Relaxed surfaces of Cu2MgSiS4 (I-42m)

Miller indices refer to the conventional cell with roughly a = 5.4 Å, c = 10.2 Å. A slab's termination, or an adsorbate's site, needn't be the most stable one. Unless it was free, the lattice is the bulk crystal's, which may come from another functional.

A (001) slab (6 Cu, 3 Mg, 12 S and 3 Si atoms), relaxed in r2SCAN:
24
Lattice="5.3924 0 0 0 5.3924 0 0 0 29.657" pbc="T T F"
Cu 0 2.696 8.148
S 1.629 1.366 8.378
S 3.763 4.027 8.378
Mg 0 0 9.704
Si 2.696 2.696 9.696
S 3.914 1.497 11.005
S 1.478 3.896 11.005
Cu 2.696 0 12.258
Cu 0 2.696 12.281
S 1.215 1.21 13.541
S 4.177 4.183 13.541
Si 0 0 14.829
Mg 2.696 2.696 14.829
S 4.177 1.21 16.116
S 1.215 4.183 16.116
Cu 2.696 0 17.399
Cu 0 2.696 17.376
S 1.478 1.497 18.652
S 3.914 3.896 18.652
Mg 0 0 19.953
Si 2.696 2.696 19.961
S 3.763 1.366 21.279
S 1.629 4.027 21.279
Cu 0 2.696 21.509

A (001) slab (6 Cu, 3 Mg, 12 S and 3 Si atoms), relaxed in r2SCAN with the first 8 atoms held:
24
Lattice="5.3924 0 0 0 5.3924 0 0 0 28.3874" pbc="T T F"
Cu 2.696 0 12.272
Cu 0 2.696 12.272
S 1.483 1.483 13.542
S 3.909 3.909 13.542
Mg 0 0 14.829
Si 2.696 2.696 14.829
S 3.909 1.483 16.115
S 1.483 3.909 16.115
Cu 2.696 0 7.477
Cu 0 2.696 7.477
S 1.221 1.221 8.316
S 4.171 4.171 8.316
Si 0 0 9.747
Mg 2.696 2.696 9.653
S 4.159 1.234 10.966
S 1.234 4.159 10.966
Cu 2.696 0 17.475
Cu 0 2.696 17.475
S 1.221 1.221 18.665
S 4.172 4.172 18.665
Si 0 0 20.048
Mg 2.696 2.696 20.103
S 4.204 1.188 21.26
S 1.188 4.204 21.26

A (105) slab (12 Cu, 6 Mg, 24 S and 6 Si atoms), relaxed in r2SCAN with the first 20 atoms held:
48
Lattice="5.3924 0 0 -2.6962 14.4179 0 0 0 27.0432" pbc="T T F"
S 4.179 1.135 11.183
Si 2.696 11.189 11.462
S 1.483 6.825 11.741
Cu 2.696 2.719 11.94
S -1.483 12.779 12.235
Mg 0 8.668 12.418
S 3.909 4.556 12.601
Cu 0 0.198 12.896
S 1.483 10.511 13.095
Si 2.696 6.147 13.374
S 1.483 1.782 13.653
Cu 0 12.095 13.852
S 3.909 7.737 14.147
Mg 0 3.625 14.33
S 1.213 13.932 14.513
Cu 2.696 9.574 14.808
S 1.483 5.469 15.007
Si 2.696 1.104 15.286
S -1.213 11.158 15.565
Cu 0 7.053 15.764
S 4.392 2.592 7.865
Cu 2.74 1.285 8.107
S 1.124 0.088 8.778
S -0.946 6.291 8.92
Mg 3.16 4.349 9.11
Si 0.061 1.79 9.548
S 1.643 11.935 9.737
Cu 0.031 10.575 9.937
S 1.198 3.437 10.349
Cu 3.114 7.215 10.322
Mg 0.027 13.684 10.492
S -1.615 9.472 10.686
Cu -0.182 5.374 10.847
S 3.848 2.761 16.049
Mg 2.718 13.058 16.251
S 1.245 8.891 16.432
S 1.548 0.43 16.941
Cu 2.444 4.475 16.869
Cu 0.283 2.265 17.18
Si 0.037 10.508 17.205
S 4.183 6.014 17.427
S 1.104 12.215 17.959
Mg 2.839 8.001 18.176
Si 0.543 5.597 18.524
S 1.242 3.66 18.614
Cu 2.74 11.056 18.653
S -1 9.753 18.934
S 1.308 6.993 19.779
